Relaxed point defects in SrZnSO (P63mc)

Each is one defect in a periodic cell, named by the atoms that it adds and removes. Nearby atoms may have rearranged, and its site needn't be the most stable one. Unless it was free, the lattice is the bulk crystal's, which may come from another functional.

One O vacancy (O13S14Sr14Zn14, charge +2), loosely relaxed in r2SCAN+rVV10:
55
Lattice="9.7471 -3.3765 0 7.7977 6.753 0 0 0 11.4952" pbc="T T T"
Zn 3.904 0.001 0.009
Zn 7.797 0.006 0.01
Zn 11.685 -0.01 0.016
Zn 5.845 3.374 0.01
Zn 9.743 3.394 0.015
Zn 13.661 3.374 0.017
S 5.849 1.124 0.84
S 7.834 -2.27 0.877
S 1.916 1.101 0.877
S 9.745 1.134 0.854
S 13.638 1.118 0.854
S 7.794 4.54 0.879
S 11.705 4.498 0.853
Sr 9.751 -0.987 3.013
Sr 15.472 2.184 3.014
Sr 9.868 5.553 3.014
Sr 5.865 -1.114 3.055
Sr 3.901 2.229 3.056
Sr 7.778 2.258 3.058
Sr 11.697 2.25 3.079
O 7.816 0 3.849
O 11.698 -0.013 3.843
O 9.735 3.38 3.842
O 13.656 3.384 3.842
O 3.892 -0.018 3.851
O 5.836 3.391 3.85
Zn 3.94 0.036 5.736
Zn 7.747 0.015 5.735
Zn 11.764 0.022 5.728
Zn 5.859 3.324 5.736
Zn 9.731 3.305 5.728
Zn 13.593 3.424 5.728
Zn -0.001 0 6.314
S 9.755 -1.129 6.479
S 15.599 2.265 6.48
S 9.736 5.628 6.476
S 5.839 -1.116 6.591
S 7.797 2.241 6.59
S 3.91 2.26 6.591
S 11.697 2.256 6.577
Sr 1.989 1.148 8.849
Sr 9.755 1.132 8.841
Sr 13.639 1.133 8.842
Sr 11.697 4.495 8.843
Sr 7.761 -2.225 8.851
Sr 5.848 1.127 8.858
Sr 7.794 4.46 8.85
O 0.001 0.001 9.532
O 3.895 -0.009 9.625
O 7.811 0.004 9.626
O 11.7 0.002 9.633
O 5.841 3.387 9.627
O 9.746 3.376 9.632
O 13.646 3.381 9.634
Zn 0 0.001 11.424

One O vacancy (O13S14Sr14Zn14, charge +1, atomic moments summing to 0.4 μB), loosely relaxed in r2SCAN+rVV10:
55
Lattice="9.7471 -3.3765 0 7.7977 6.753 0 0 0 11.4952" pbc="T T T"
Zn 3.89 0.005 0.007
Zn 7.801 -0.006 0.009
Zn 11.697 -0.013 0.022
Zn 5.854 3.385 0.007
Zn 9.736 3.388 0.018
Zn 13.659 3.384 0.021
S 5.848 1.125 0.835
S 7.819 -2.261 0.891
S 1.93 1.11 0.891
S 9.746 1.122 0.859
S 13.65 1.125 0.861
S 7.795 4.524 0.89
S 11.694 4.505 0.86
Sr 5.859 -1.114 3.071
Sr 9.75 -1.049 3.072
Sr 3.903 2.235 3.072
Sr 11.698 2.249 3.08
Sr 15.525 2.215 3.076
Sr 7.781 2.253 3.071
Sr 9.813 5.583 3.078
O 3.893 -0.015 3.859
O 7.812 0.001 3.859
O 11.696 -0.009 3.857
O 5.838 3.387 3.859
O 9.741 3.376 3.856
O 13.65 3.381 3.857
Zn 0 0.001 5.716
Zn 3.918 0.012 5.749
Zn 7.778 0.01 5.749
Zn 11.723 0.002 5.748
Zn 9.737 3.348 5.748
Zn 5.849 3.353 5.749
Zn 13.627 3.398 5.748
S 9.747 -1.142 6.523
S 15.613 2.264 6.518
S 9.729 5.64 6.517
S 5.846 -1.118 6.592
S 7.796 2.25 6.593
S 3.905 2.254 6.592
S 11.697 2.253 6.587
Sr 7.796 -2.252 8.813
Sr 1.948 1.131 8.812
Sr 9.75 1.127 8.846
Sr 13.645 1.13 8.844
Sr 7.801 4.504 8.811
Sr 11.696 4.502 8.842
Sr 5.848 1.127 8.86
O 0.001 0.002 9.599
O 3.882 0.002 9.619
O 7.806 -0.014 9.621
O 11.702 -0.007 9.634
O 5.859 3.393 9.62
O 9.739 3.381 9.63
O 13.653 3.386 9.633
Zn 9.747 -3.375 11.483

One S vacancy (O14S13Sr14Zn14, charge +2), relaxed in r2SCAN+rVV10:
55
Lattice="9.7471 -3.3765 0 7.7977 6.753 0 0 0 11.4952" pbc="T T T"
Zn 3.932 0.008 0.035
Zn 5.847 3.384 0.009
Zn 9.732 3.405 0.036
Zn 13.622 3.358 0.036
S 7.799 -2.253 0.816
S 1.951 1.123 0.822
S 5.88 1.125 0.824
S 9.748 1.126 0.82
S 13.627 1.104 0.826
S 7.785 4.528 0.829
S 11.693 4.504 0.843
Sr 5.855 -1.152 2.992
Sr 9.745 -1.126 3.044
Sr 3.921 2.231 2.997
Sr 15.566 2.247 2.996
Sr 7.805 2.283 3
Sr 11.674 2.262 2.997
Sr 9.773 5.641 3
O 3.928 -0.007 3.84
O 9.741 3.4 3.841
O 13.628 3.361 3.839
O 9.74 -3.374 3.888
O 7.806 0.009 3.89
O 11.697 -0.011 3.886
O 5.845 3.381 3.871
Zn 7.295 0.303 5.629
Zn 12.202 0.283 5.628
Zn 7.796 6.179 5.631
Zn 3.871 -0.015 5.71
Zn 9.778 3.348 5.712
Zn 5.838 3.39 5.749
Zn 13.655 3.419 5.708
S 5.823 -1.12 6.632
S 3.915 2.225 6.634
S 7.802 2.29 6.628
S 11.712 2.275 6.628
S 15.565 2.265 6.631
S 9.768 5.604 6.625
Sr 7.732 -2.282 8.928
Sr 2.012 1.087 8.92
Sr 5.878 1.132 8.892
Sr 13.633 1.105 8.892
Sr 9.752 1.203 8.92
Sr 7.783 4.53 8.891
Sr 11.695 4.508 8.9
O 9.746 -3.328 9.583
O 3.941 -0.003 9.646
O 7.842 -0.015 9.581
O 11.66 -0.025 9.586
O 13.616 3.35 9.646
O 5.849 3.382 9.623
O 9.735 3.418 9.646
Zn 9.749 -3.358 11.479
Zn 7.82 -0.005 11.476
Zn 11.682 -0.014 11.482

One S vacancy (O14S13Sr14Zn14, charge -2), relaxed in r2SCAN+rVV10:
55
Lattice="9.7471 -3.3765 0 7.7977 6.753 0 0 0 11.4952" pbc="T T T"
S 7.776 -2.271 0.808
S 1.977 1.116 0.831
S 5.855 1.12 0.841
S 9.753 1.134 0.805
S 13.615 1.094 0.885
S 7.79 4.516 0.851
S 11.71 4.478 0.853
Sr 9.67 -1.152 2.897
Sr 7.742 2.268 3.12
Sr 5.872 -1.127 3.159
Sr 15.628 2.28 3.222
Sr 9.76 5.611 3.167
Sr 11.665 2.152 3.278
Sr 3.77 2.263 3.327
O 7.82 0.026 3.844
O 9.796 -3.321 3.874
O 3.924 -0.027 3.895
O 9.717 3.349 3.877
O 5.786 3.386 3.877
O 13.623 3.363 3.882
O 11.464 -0.114 4.003
Zn 8.284 0.169 5.738
Zn 10.09 -2.886 5.768
Zn 10.649 -0.41 5.771
Zn 4.007 -0.037 5.81
Zn 5.775 3.427 5.794
Zn 9.788 3.352 5.792
Zn 13.645 3.388 5.802
S 6.021 -1.096 6.538
S 15.605 2.297 6.546
S 3.913 2.202 6.577
S 11.722 2.237 6.573
S 7.739 2.435 6.592
S 9.902 5.542 6.591
Sr 7.831 -2.256 8.692
Sr 1.997 1.095 8.69
Sr 5.874 1.139 8.742
Sr 13.65 1.105 8.687
Sr 9.744 1.18 8.708
Sr 7.803 4.547 8.755
Sr 11.748 4.485 8.757
O 11.676 -0.016 9.536
O 9.778 -3.334 9.591
O 3.937 -0.011 9.593
O 7.835 -0.008 9.564
O 13.703 3.344 9.593
O 5.853 3.395 9.607
O 9.757 3.409 9.598
Zn 11.705 -0.011 11.425
Zn 9.755 -3.368 11.475
Zn 3.93 -0.026 11.482
Zn 7.794 0.007 11.451
Zn 13.637 3.32 11.481
Zn 5.824 3.388 11.493
Zn 9.75 3.406 11.486

One S vacancy (O14S13Sr14Zn14, charge +1, atomic moments summing to 0.3 μB), relaxed in r2SCAN+rVV10:
55
Lattice="9.7471 -3.3765 0 7.7977 6.753 0 0 0 11.4952" pbc="T T T"
Zn 3.905 0.011 0.013
Zn 5.848 3.382 0.005
Zn 9.734 3.38 0.015
Zn 13.651 3.381 0.015
S 7.807 -2.247 0.831
S 1.946 1.128 0.832
S 5.862 1.125 0.829
S 9.744 1.121 0.836
S 13.636 1.119 0.824
S 7.792 4.515 0.831
S 11.694 4.504 0.83
Sr 5.852 -1.128 3.036
Sr 3.912 2.247 3.034
Sr 15.582 2.248 3.027
Sr 7.793 2.27 3.045
Sr 11.69 2.258 3.031
Sr 9.761 5.631 3.033
Sr 9.747 -1.128 3.071
O 3.909 0.001 3.85
O 13.641 3.375 3.847
O 9.745 -3.375 3.882
O 7.812 0.004 3.884
O 11.689 -0.006 3.876
O 5.841 3.388 3.864
O 9.746 3.387 3.853
Zn 3.892 -0.007 5.728
Zn 7.603 0.131 5.723
Zn 11.907 0.128 5.712
Zn 5.828 3.393 5.744
Zn 9.768 3.355 5.731
Zn 13.654 3.401 5.724
Zn 7.801 6.453 5.708
S 5.842 -1.123 6.607
S 3.897 2.245 6.606
S 7.789 2.283 6.599
S 11.714 2.267 6.609
S 15.569 2.261 6.613
S 9.776 5.614 6.611
Sr 7.769 -2.261 8.842
Sr 1.979 1.112 8.84
Sr 9.746 1.162 8.837
Sr 5.86 1.13 8.864
Sr 13.637 1.119 8.874
Sr 7.792 4.517 8.867
Sr 11.696 4.505 8.879
O 9.749 -3.343 9.59
O 3.906 0.007 9.621
O 7.823 -0.008 9.591
O 11.668 -0.013 9.593
O 5.85 3.381 9.616
O 9.741 3.383 9.623
O 13.648 3.376 9.624
Zn 9.75 -3.363 11.481
Zn 7.811 -0.001 11.481
Zn 11.682 -0.007 11.483

One S vacancy (O14S13Sr14Zn14, charge -1, atomic moments summing to 0.5 μB), relaxed in r2SCAN+rVV10:
55
Lattice="9.7471 -3.3765 0 7.7977 6.753 0 0 0 11.4952" pbc="T T T"
S 7.773 -2.271 0.781
S 1.981 1.11 0.815
S 9.752 1.142 0.797
S 5.857 1.126 0.852
S 13.625 1.097 0.892
S 7.793 4.513 0.852
S 11.709 4.486 0.864
Sr 9.694 -1.154 2.847
Sr 5.883 -1.133 3.145
Sr 7.768 2.255 3.129
Sr 11.667 2.18 3.239
Sr 15.623 2.267 3.176
Sr 9.768 5.639 3.153
Sr 3.8 2.273 3.28
O 9.777 -3.3 3.879
O 3.945 -0.014 3.893
O 7.868 -0.011 3.859
O 5.813 3.385 3.886
O 9.724 3.381 3.877
O 13.635 3.358 3.88
O 11.479 -0.103 3.981
Zn 10.754 -0.334 5.744
Zn 8.207 0.027 5.747
Zn 9.922 -2.991 5.765
Zn 4.017 0.003 5.799
Zn 5.807 3.413 5.792
Zn 9.773 3.409 5.783
Zn 13.646 3.374 5.787
S 6.031 -1.107 6.543
S 3.883 2.232 6.567
S 11.69 2.245 6.56
S 7.784 2.327 6.573
S 15.638 2.31 6.551
S 9.846 5.637 6.57
Sr 13.643 1.104 8.706
Sr 7.795 -2.273 8.792
Sr 2.006 1.102 8.765
Sr 5.87 1.144 8.754
Sr 9.758 1.181 8.778
Sr 7.801 4.532 8.761
Sr 11.728 4.494 8.753
O 9.776 -3.35 9.584
O 3.948 -0.015 9.594
O 7.828 -0.002 9.566
O 11.688 -0.011 9.565
O 13.654 3.337 9.597
O 5.851 3.397 9.599
O 9.756 3.42 9.596
Zn 3.947 -0.028 11.484
Zn 7.782 0.019 11.456
Zn 11.713 -0.006 11.455
Zn 13.615 3.322 11.488
Zn 5.831 3.389 11.487
Zn 9.757 3.416 11.486
Zn 7.809 6.747 11.472

One Sr vacancy (O14S14Sr13Zn14, charge -2), relaxed in r2SCAN+rVV10:
55
Lattice="9.7471 -3.3765 0 7.7977 6.753 0 0 0 11.4952" pbc="T T T"
Zn 9.75 -3.329 0.019
Zn 7.832 -0.011 0.023
Zn 11.655 -0.014 0.021
S 7.776 -2.264 0.789
S 1.978 1.113 0.792
S 5.858 1.125 0.802
S 13.637 1.117 0.8
S 9.743 1.156 0.795
S 7.788 4.513 0.797
S 11.695 4.501 0.793
Sr 5.906 -1.139 3.058
Sr 3.877 2.228 3.073
Sr 7.829 2.248 3.075
Sr 11.659 2.203 3.054
Sr 15.591 2.28 3.067
Sr 9.727 5.675 3.055
O 5.845 3.377 3.841
O 3.923 -0.036 3.871
O 7.61 0.125 3.912
O 11.894 0.095 3.911
O 9.77 3.41 3.867
O 13.605 3.367 3.872
O 7.784 6.526 3.907
Zn 9.734 -3.305 5.716
Zn 7.878 -0.022 5.719
Zn 11.633 -0.048 5.721
Zn 5.842 3.395 5.722
Zn 9.75 3.419 5.75
Zn 3.94 -0.022 5.754
Zn 13.608 3.353 5.756
S 5.864 -1.147 6.633
S 3.921 2.234 6.615
S 7.808 2.285 6.614
S 11.667 2.256 6.632
S 15.561 2.258 6.622
S 9.766 5.654 6.632
S 9.75 -1.129 6.661
Sr 7.791 -2.259 8.848
Sr 1.965 1.117 8.846
Sr 5.869 1.128 8.808
Sr 9.744 1.14 8.847
Sr 13.638 1.11 8.815
Sr 7.787 4.523 8.81
Sr 11.694 4.503 8.82
O 9.751 -3.365 9.613
O 3.932 0 9.59
O 7.804 -0.003 9.615
O 11.688 -0.004 9.614
O 5.85 3.376 9.6
O 9.731 3.403 9.589
O 13.633 3.354 9.586
Zn 3.898 0.011 11.482
Zn 5.845 3.383 11.492
Zn 9.729 3.372 11.481
Zn 13.659 3.391 11.478

One Sr vacancy (O14S14Sr13Zn14, charge -1, atomic moments summing to 0.8 μB), loosely relaxed in r2SCAN+rVV10:
55
Lattice="9.7471 -3.3765 0 7.7977 6.753 0 0 0 11.4952" pbc="T T T"
Zn 9.753 -3.331 0.019
Zn 7.831 -0.012 0.029
Zn 11.657 -0.016 0.021
S 7.781 -2.266 0.801
S 1.974 1.115 0.802
S 5.857 1.124 0.815
S 13.638 1.116 0.81
S 9.743 1.151 0.802
S 7.792 4.513 0.81
S 11.697 4.5 0.805
Sr 5.905 -1.16 3.037
Sr 3.891 2.221 3.046
Sr 11.642 2.213 3.034
Sr 15.576 2.268 3.039
Sr 9.752 5.68 3.034
Sr 7.831 2.26 3.05
O 5.848 3.375 3.834
O 3.945 -0.033 3.852
O 7.657 0.099 3.93
O 11.863 0.071 3.934
O 13.599 3.35 3.852
O 9.757 3.422 3.855
O 7.783 6.572 3.924
Zn 3.934 -0.011 5.738
Zn 5.84 3.394 5.719
Zn 9.75 3.411 5.741
Zn 13.613 3.352 5.738
Zn 9.736 -3.302 5.756
Zn 7.854 -0.013 5.764
Zn 11.636 -0.047 5.763
S 5.865 -1.145 6.604
S 3.907 2.241 6.598
S 7.805 2.277 6.599
S 11.67 2.251 6.611
S 15.573 2.263 6.6
S 9.761 5.661 6.6
S 9.739 -1.119 6.655
Sr 5.872 1.125 8.821
Sr 13.632 1.112 8.827
Sr 7.789 4.521 8.823
Sr 11.694 4.502 8.824
Sr 7.789 -2.254 8.864
Sr 1.963 1.119 8.861
Sr 9.744 1.143 8.863
O 9.75 -3.368 9.614
O 3.933 -0.003 9.591
O 7.803 -0.001 9.623
O 11.689 -0.004 9.616
O 5.848 3.376 9.601
O 9.736 3.407 9.59
O 13.629 3.356 9.59
Zn 3.896 0.013 11.484
Zn 5.848 3.381 11.492
Zn 9.731 3.37 11.481
Zn 13.662 3.39 11.481

One Zn vacancy (O14S14Sr14Zn13, charge -2), relaxed in r2SCAN+rVV10:
55
Lattice="9.7471 -3.3765 0 7.7977 6.753 0 0 0 11.4952" pbc="T T T"
Zn 3.878 0.037 0.04
Zn 7.779 -0.033 0.04
Zn 11.735 -0.045 0.028
Zn 5.893 3.376 0.039
Zn 9.696 3.367 0.028
Zn 13.66 3.434 0.029
S 9.77 1.097 0.843
S 13.66 1.153 0.841
S 11.665 4.497 0.846
S 7.716 -2.206 0.863
S 5.848 1.124 0.867
S 2.025 1.165 0.862
S 7.801 4.412 0.862
Sr 9.747 -1.171 2.983
Sr 15.633 2.27 2.981
Sr 9.711 5.646 2.988
Sr 5.851 -1.139 3.061
Sr 11.699 2.247 3.058
Sr 3.888 2.253 3.061
Sr 7.807 2.256 3.059
O 3.879 -0.009 3.844
O 7.814 -0.016 3.842
O 5.853 3.397 3.842
O 11.671 -0.002 3.854
O 9.761 3.392 3.853
O 13.659 3.352 3.853
O 7.797 6.751 3.911
Zn 3.886 -0.018 5.729
Zn 7.82 -0.004 5.727
Zn 11.671 -0.01 5.741
Zn 5.841 3.397 5.727
Zn 9.755 3.398 5.74
Zn 13.667 3.355 5.74
Zn -0.001 0 5.807
S 5.853 -1.128 6.574
S 9.745 -1.1 6.6
S 15.578 2.24 6.6
S 3.895 2.253 6.574
S 7.801 2.259 6.575
S 11.698 2.252 6.583
S 9.769 5.618 6.596
Sr 5.85 1.126 8.825
Sr 9.753 1.121 8.846
Sr 13.649 1.131 8.847
Sr 11.693 4.501 8.843
Sr 7.827 -2.259 8.95
Sr 1.931 1.103 8.943
Sr 7.792 4.531 8.944
O 0.003 -0.001 9.294
O 3.949 -0.026 9.638
O 11.705 0.035 9.627
O 7.798 0.055 9.638
O 5.807 3.348 9.637
O 9.779 3.353 9.627
O 13.611 3.364 9.628

One Zn vacancy (O14S14Sr14Zn13, charge -1, atomic moments summing to 0.8 μB), loosely relaxed in r2SCAN+rVV10:
55
Lattice="9.7471 -3.3765 0 7.7977 6.753 0 0 0 11.4952" pbc="T T T"
Zn 3.9 0.023 0.042
Zn 7.783 -0.012 0.04
Zn 11.741 -0.036 0.03
Zn 5.869 3.372 0.04
Zn 9.715 3.36 0.029
Zn 13.65 3.425 0.031
S 7.738 -2.214 0.806
S 2.002 1.145 0.799
S 9.776 1.104 0.839
S 13.652 1.154 0.842
S 7.798 4.439 0.795
S 11.67 4.494 0.845
S 5.854 1.131 0.869
Sr 9.744 -1.166 2.955
Sr 15.628 2.266 2.955
Sr 9.72 5.648 2.96
Sr 5.851 -1.138 3.064
Sr 3.886 2.249 3.057
Sr 11.695 2.248 3.075
Sr 7.806 2.256 3.052
O 3.871 -0.014 3.858
O 7.824 -0.016 3.857
O 11.659 -0.016 3.859
O 13.674 3.348 3.861
O 5.853 3.403 3.851
O 9.752 3.411 3.86
O 7.796 6.75 3.866
Zn 3.873 -0.014 5.742
Zn 7.823 -0.015 5.741
Zn 11.663 -0.019 5.744
Zn 5.85 3.404 5.735
Zn 9.748 3.409 5.746
Zn 13.678 3.351 5.746
Zn 7.796 6.75 5.75
S 5.846 -1.131 6.577
S 9.744 -1.142 6.648
S 3.895 2.262 6.578
S 7.805 2.253 6.581
S 11.696 2.251 6.577
S 15.612 2.257 6.646
S 9.733 5.64 6.643
Sr 5.848 1.126 8.816
Sr 9.759 1.127 8.844
Sr 13.641 1.134 8.846
Sr 11.696 4.495 8.839
Sr 7.729 -2.196 8.939
Sr 2.034 1.157 8.937
Sr 7.789 4.412 8.936
O 7.799 6.751 9.434
O 3.956 -0.03 9.638
O 11.708 0.033 9.627
O 7.798 0.062 9.636
O 5.799 3.346 9.636
O 9.781 3.352 9.626
O 13.613 3.366 9.627

One interstitial O atom (O15S14Sr14Zn14, charge -2), loosely relaxed in r2SCAN+rVV10:
57
Lattice="9.7471 -3.3765 0 7.7977 6.753 0 0 0 11.4952" pbc="T T T"
Zn 3.934 0.014 0.01
Zn 11.678 0.04 0.009
Zn 7.79 6.735 0.008
S 7.813 -2.258 0.817
S 1.952 1.135 0.798
S 13.633 1.118 0.817
S 11.698 4.523 0.812
S 5.868 1.13 0.859
S 9.731 1.139 0.86
S 7.793 4.49 0.854
Sr 6.032 -1.181 3.088
Sr 9.88 -1.175 3.15
Sr 15.458 2.118 3.094
Sr 11.645 2.442 3.092
Sr 9.724 5.768 3.149
Sr 3.787 2.155 3.153
Sr 7.794 2.252 3.169
O 4.129 -0.167 3.765
O 11.724 0.281 3.77
O 17.288 3.262 3.769
O 7.926 0.001 3.907
O 5.781 3.26 3.91
O 13.644 3.377 3.91
O 9.673 3.489 3.913
O 1.952 1.123 4.652
Zn 11.714 -0.39 5.555
Zn 0.331 0.206 5.553
Zn 3.559 0.176 5.552
Zn 7.76 -0.047 5.793
Zn 5.835 3.406 5.798
Zn 9.778 3.363 5.8
Zn 13.644 3.377 5.807
S 5.84 -1.119 6.613
S 7.794 2.24 6.601
S 15.592 2.243 6.606
S 11.689 2.255 6.609
S 9.7 -1.077 6.702
S 3.959 2.27 6.71
S 9.732 5.568 6.706
Sr 7.793 -2.257 8.794
Sr 1.952 1.128 8.841
Sr 5.861 1.107 8.807
Sr 13.638 1.136 8.797
Sr 9.761 1.15 8.802
Sr 7.773 4.504 8.802
Sr 11.704 4.505 8.8
O 3.911 0.008 9.621
O 7.819 0.002 9.608
O 11.687 0.01 9.62
O 5.838 3.363 9.61
O 9.735 3.394 9.611
O 13.647 3.38 9.612
O 7.798 6.745 9.618
Zn 7.811 0.005 11.492
Zn 5.848 3.371 11.493
Zn 9.737 3.386 11.494
Zn 13.649 3.386 11.492

One interstitial O atom (O15S14Sr14Zn14, charge -1, atomic moments summing to 0.9 μB), loosely relaxed in r2SCAN+rVV10:
57
Lattice="9.7471 -3.3765 0 7.7977 6.753 0 0 0 11.4952" pbc="T T T"
Zn 3.922 -0.011 0.005
Zn 7.81 0.001 0.007
Zn 11.685 0.017 0.005
Zn 5.858 3.367 0
Zn 7.783 6.718 0.002
S 7.802 -2.269 0.817
S 1.949 1.117 0.799
S 13.633 1.107 0.826
S 11.692 4.506 0.843
S 5.859 1.117 0.852
S 9.744 1.134 0.855
S 7.797 4.485 0.861
Sr 5.987 -1.184 3.082
Sr 9.813 -1.193 3.096
Sr 15.485 2.135 3.079
Sr 3.848 2.154 3.101
Sr 7.796 2.238 3.144
Sr 11.661 2.359 3.081
Sr 9.736 5.725 3.143
O 4.083 -0.142 3.81
O 11.714 0.169 3.831
O 17.347 3.259 3.805
O 7.893 -0.014 3.9
O 5.798 3.278 3.9
O 9.71 3.445 3.879
O 13.632 3.357 3.898
O 1.942 1.341 4.544
Zn 9.902 -3.203 5.633
Zn 3.746 0.156 5.639
Zn 11.696 -0.242 5.702
Zn 7.761 -0.028 5.785
Zn 5.846 3.402 5.784
Zn 9.777 3.369 5.766
Zn 13.649 3.381 5.792
S 5.833 -1.116 6.611
S 11.69 2.233 6.59
S 7.81 2.257 6.594
S 15.602 2.258 6.6
S 9.746 5.651 6.585
S 9.687 -1.088 6.705
S 3.954 2.276 6.702
Sr 7.786 -2.255 8.824
Sr 5.862 1.117 8.831
Sr 9.753 1.15 8.832
Sr 13.647 1.137 8.82
Sr 7.784 4.506 8.789
Sr 11.7 4.509 8.784
Sr 1.95 1.126 8.862
O 3.911 -0.009 9.615
O 7.814 0.001 9.619
O 11.695 0.013 9.615
O 5.853 3.377 9.611
O 9.743 3.408 9.602
O 13.627 3.383 9.611
O 7.791 6.737 9.612
Zn 9.739 3.391 11.489
Zn 13.63 3.377 11.494

One interstitial S atom (O14S15Sr14Zn14, charge -2), loosely relaxed in r2SCAN+rVV10:
57
Lattice="9.7471 -3.3765 0 7.7977 6.753 0 0 0 11.4952" pbc="T T T"
Zn 7.764 0.028 0.037
Zn 5.888 3.381 0.024
Zn 9.737 3.363 0.038
S 7.841 -2.266 0.753
S 9.745 1.098 0.845
S 13.62 1.097 0.751
S 11.705 4.537 0.759
S 5.808 1.139 0.856
S 7.825 4.522 0.858
S 1.951 1.127 0.966
Sr 5.958 -1.203 2.948
Sr 15.452 2.184 2.939
Sr 11.7 2.385 2.943
Sr 7.792 2.254 3.048
Sr 9.836 -1.024 3.223
Sr 3.926 2.114 3.276
Sr 9.605 5.675 3.279
O 4.03 -0.272 3.742
O 11.854 0.243 3.719
O 17.213 3.415 3.705
O 7.76 0.037 3.836
O 9.732 3.334 3.84
O 5.888 3.388 3.842
O 13.635 3.376 3.872
S 1.915 1.103 5.383
Zn 9.479 -3.044 5.608
Zn 11.996 0.025 5.634
Zn 3.769 -0.318 5.654
Zn 7.548 0.081 5.73
Zn 9.824 3.131 5.734
Zn 6.022 3.55 5.738
Zn 13.642 3.378 5.762
S 5.731 -1.142 6.626
S 11.78 2.132 6.62
S 7.803 2.265 6.582
S 15.654 2.376 6.613
S 9.319 -0.913 6.717
S 4.266 2.505 6.709
S 9.857 5.154 6.736
Sr 1.958 1.125 8.44
Sr 5.838 1.149 8.809
Sr 9.738 1.109 8.826
Sr 7.837 4.508 8.797
Sr 7.822 -2.226 8.889
Sr 13.662 1.092 8.878
Sr 11.689 4.506 8.915
O 11.676 -0.102 9.58
O 0.109 0.03 9.575
O 3.828 0.075 9.584
O 5.91 3.388 9.647
O 13.665 3.364 9.593
O 7.766 0.04 9.66
O 9.735 3.338 9.662
Zn 11.674 -0.099 11.461
Zn 0.111 0.024 11.457
Zn 3.82 0.072 11.465
Zn 13.66 3.376 11.471

One interstitial S atom (O14S15Sr14Zn14, charge -1, atomic moments summing to 0.7 μB), loosely relaxed in r2SCAN+rVV10:
57
Lattice="9.7471 -3.3765 0 7.7977 6.753 0 0 0 11.4952" pbc="T T T"
Zn 3.881 0.056 0.004
Zn 9.734 3.387 0.037
S 7.83 -2.228 0.741
S 9.746 1.128 0.822
S 13.624 1.092 0.806
S 7.806 4.535 0.829
S 11.715 4.507 0.792
S 1.971 1.138 0.916
S 5.83 1.156 0.851
Sr 5.917 -1.2 2.932
Sr 15.482 2.225 2.912
Sr 7.765 2.294 3.004
Sr 11.698 2.254 3.033
Sr 9.724 -1.029 3.055
Sr 9.63 5.682 3.234
Sr 3.915 2.16 3.307
O 17.258 3.464 3.685
O 4.016 -0.196 3.765
O 11.705 0.039 3.843
O 7.721 0.068 3.786
O 9.736 3.342 3.795
O 5.871 3.438 3.829
O 13.624 3.364 3.855
Zn 9.349 -3.019 5.572
Zn 3.954 -0.364 5.658
Zn 7.598 0.153 5.673
Zn 9.799 3.113 5.672
Zn 13.623 3.357 5.743
Zn 5.943 3.563 5.723
Zn 11.735 -0.113 5.751
S 1.852 0.694 5.752
S 5.863 -1.155 6.636
S 9.462 -0.815 6.586
S 11.759 2.14 6.578
S 7.767 2.323 6.561
S 15.629 2.383 6.617
S 4.143 2.472 6.609
S 10.014 5.093 6.772
Sr 2.003 1.141 8.67
Sr 13.67 1.114 8.816
Sr 5.85 1.172 8.762
Sr 9.755 1.166 8.821
Sr 7.839 4.53 8.809
Sr 7.855 -2.2 8.858
Sr 11.767 4.498 8.995
O 0.09 0.04 9.587
O 11.693 -0.021 9.592
O 3.911 0.057 9.616
O 7.786 0.068 9.605
O 5.893 3.401 9.61
O 13.74 3.351 9.611
O 9.753 3.384 9.656
Zn 0.082 0.034 11.474
Zn 11.69 -0.038 11.473
Zn 7.766 0.061 11.481
Zn 13.678 3.345 11.489
Zn 5.858 3.386 11.486

One interstitial Sr atom (O14S14Sr15Zn14, charge +2), loosely relaxed in r2SCAN+rVV10:
57
Lattice="9.7471 -3.3765 0 7.7977 6.753 0 0 0 11.4952" pbc="T T T"
S 7.785 -2.26 0.809
S 5.873 1.113 0.826
S 13.641 1.134 0.807
S 9.739 1.153 0.834
S 7.776 4.485 0.832
S 11.702 4.495 0.808
S 1.946 1.125 0.898
Sr 9.585 -1.031 2.859
Sr 4.06 2.346 2.855
Sr 9.75 5.44 2.859
Sr 5.814 -1.138 3.033
Sr 11.72 2.227 3.039
Sr 15.595 2.283 3.037
Sr 7.795 2.246 3.099
O 7.747 -0.017 3.849
O 9.778 3.34 3.846
O 5.861 3.424 3.846
O 13.642 3.378 3.846
O 0.036 0.024 3.916
O 3.864 0.022 3.925
O 11.703 -0.045 3.923
Sr 1.951 1.125 4.769
Zn 7.856 0.014 5.735
Zn 5.845 3.322 5.732
Zn 9.703 3.424 5.732
Zn 13.647 3.381 5.724
Zn 4.212 -0.169 5.821
Zn 11.706 0.351 5.823
Zn 17.244 3.204 5.817
S 7.802 2.251 6.55
S 9.749 -1.116 6.616
S 15.467 2.168 6.648
S 3.91 2.261 6.618
S 11.679 2.411 6.647
S 9.744 5.632 6.616
S 5.988 -1.19 6.657
Sr 5.864 1.134 8.83
Sr 9.732 1.138 8.823
Sr 7.792 4.486 8.822
Sr 7.813 -2.259 8.894
Sr 1.948 1.128 8.863
Sr 13.624 1.119 8.898
Sr 11.694 4.524 8.893
O 3.909 0.031 9.618
O 7.805 0.005 9.604
O 11.661 -0.004 9.618
O 5.847 3.373 9.604
O 9.738 3.38 9.598
O 13.644 3.38 9.607
O 7.817 6.728 9.617
Zn 3.907 0.019 11.488
Zn 7.812 0.007 11.472
Zn 11.668 0.001 11.489
Zn 5.852 3.368 11.473
Zn 9.727 3.379 11.464
Zn 13.642 3.381 11.477
Zn 7.805 6.736 11.487
